Relaxed surfaces of S2TeSr3 (C2/m)

Miller indices refer to the conventional cell with roughly a = 22.9 Å, b = 4.4 Å, c = 7.6 Å, beta = 109.5°. A slab's termination, or an adsorbate's site, needn't be the most stable one. Unless it was free, the lattice is the bulk crystal's, which may come from another functional.

A (30-1) slab (16 S, 24 Sr and 8 Te atoms), relaxed in r2SCAN+rVV10:
48
Lattice="4.4009 0 0 0 26.4713 0 0 0 24.9706" pbc="T T F"
Te 2.2 6.684 7.482
Te 2.2 24.223 7.559
Sr 0 9.092 7.819
S 2.2 11.18 7.794
Sr 0 13.361 7.831
Sr 0 21.765 7.775
Sr 0 0.146 7.918
S 2.2 2.224 7.884
Sr 0 4.295 7.886
S 2.2 15.493 7.979
S 2.2 19.678 7.987
Sr 0 17.582 8.084
Sr 2.2 2.285 10.828
Sr 2.2 6.619 10.828
S 0 8.765 10.818
Sr 2.2 10.855 10.76
S 0 0.097 10.92
S 0 4.464 10.858
Te 0 22.092 10.945
Sr 2.2 24.491 10.942
Te 0 13.244 10.984
Sr 2.2 15.597 11.037
Sr 2.2 19.714 11.03
S 0 17.655 11.083
Sr 0 4.611 13.94
S 2.2 6.669 13.888
Sr 0 8.728 13.934
Te 2.2 2.232 14.026
Te 2.2 11.08 13.987
Sr 0 26.305 14.029
Sr 0 17.706 14.143
S 2.2 19.86 14.113
Sr 0 22.04 14.143
S 2.2 24.227 14.051
Sr 0 13.469 14.211
S 2.2 15.559 14.152
Sr 2.2 6.742 16.886
S 0 4.646 16.983
S 0 8.832 16.992
Sr 2.2 10.964 17.139
Sr 2.2 20.029 17.085
S 0 22.101 17.087
Sr 2.2 24.179 17.052
Sr 2.2 2.56 17.196
S 0 13.144 17.177
Sr 2.2 15.232 17.152
Te 0 0.102 17.412
Te 0 17.64 17.488

A (311) slab (16 S, 24 Sr and 8 Te atoms), relaxed in r2SCAN+rVV10:
48
Lattice="8.8299 0 0 0.0157 13.2094 0 0 0 25.0538" pbc="T T F"
Te 2.196 2.176 7.551
Te 2.224 6.616 7.552
Sr 8.608 4.405 7.736
Sr 8.772 8.92 7.812
S 6.579 6.666 7.88
S 6.614 11.029 7.933
S 6.598 2.125 8
Sr 4.585 4.371 7.977
Sr 4.448 8.937 8.01
S 2.224 11.043 8.016
Sr 4.481 13.126 7.989
Sr 8.776 13.125 8.065
Sr 6.45 6.626 10.83
Te 0.007 4.402 10.92
Sr 6.569 11.09 10.919
S 0.008 0.012 11.01
S 4.409 0.007 11.01
Sr 2.278 2.12 10.956
Sr 6.565 2.107 11.002
S 4.416 4.339 10.961
Sr 2.395 6.589 10.99
Te 0.024 8.805 10.986
S 4.403 8.867 10.989
Sr 2.275 11.11 10.999
S 2.228 2.195 14.044
S 6.629 2.19 14.044
Sr 0.072 0.095 14.052
Sr 4.359 0.082 14.098
Sr 0.083 4.321 14.134
Sr 4.377 4.302 14.055
S 2.249 6.544 14.065
Te 6.628 6.606 14.068
Sr 4.257 8.822 14.064
Te 6.645 11.01 14.134
S 2.236 11.072 14.093
Sr 0.202 8.785 14.224
Sr 6.706 2.286 16.989
S 4.428 4.368 17.038
Sr 2.204 6.475 17.044
S 0.038 0.077 17.054
Sr 2.171 2.285 17.065
S 0.038 4.382 17.121
Sr 2.067 11.04 17.077
Sr 6.71 6.492 17.242
S 0.073 8.746 17.174
Sr 6.874 11.007 17.318
Te 4.44 0.026 17.503
Te 4.428 8.795 17.502

A (40-1) slab (16 S, 24 Sr and 8 Te atoms), relaxed in r2SCAN+rVV10:
48
Lattice="8.8019 0 0 2.2005 15.7651 0 0 0 25.8759" pbc="T T F"
S 2.2 15.231 7.691
Sr 4.181 13.308 8.1
Sr 9.016 13.316 8.128
S 6.602 11.475 8.516
S 2.199 11.275 8.638
Sr 8.773 9.355 9.025
Sr 4.429 9.356 9.052
Te 2.197 7.009 9.153
Te 6.606 6.991 9.157
Sr 4.393 4.803 10.061
Sr 8.811 4.799 10.084
Sr 8.796 0.772 10.289
S 2.213 2.834 10.526
S 6.592 2.846 10.514
Sr 4.414 0.936 11.013
Te 4.437 14.27 11.125
Te 8.774 14.257 11.154
Sr 6.577 11.841 11.536
Sr 2.235 11.824 11.6
S 4.412 9.802 11.97
S 8.796 9.792 11.961
Sr 2.246 7.701 12.443
Sr 6.556 7.696 12.456
S 4.399 5.565 12.936
S 8.804 5.599 12.94
Sr 2.155 3.464 13.433
Sr 6.646 3.468 13.42
S 4.407 1.373 13.915
S 8.79 1.363 13.906
Sr 4.366 15.106 14.276
Sr 8.826 15.089 14.34
Te 6.629 12.673 14.722
Te 2.165 12.659 14.751
Sr 8.789 10.229 14.863
S 2.188 8.33 15.349
S 6.611 8.319 15.362
Sr 4.407 10.392 15.586
Sr 4.392 6.366 15.792
Sr 8.81 6.362 15.815
Te 2.204 4.156 16.723
Te 6.597 4.174 16.718
Sr 8.773 1.809 16.824
Sr 4.43 1.81 16.851
S 4.403 15.655 17.238
S 8.801 15.455 17.36
Sr 6.387 13.614 17.748
Sr 2.42 13.621 17.776
S 4.401 11.699 18.185
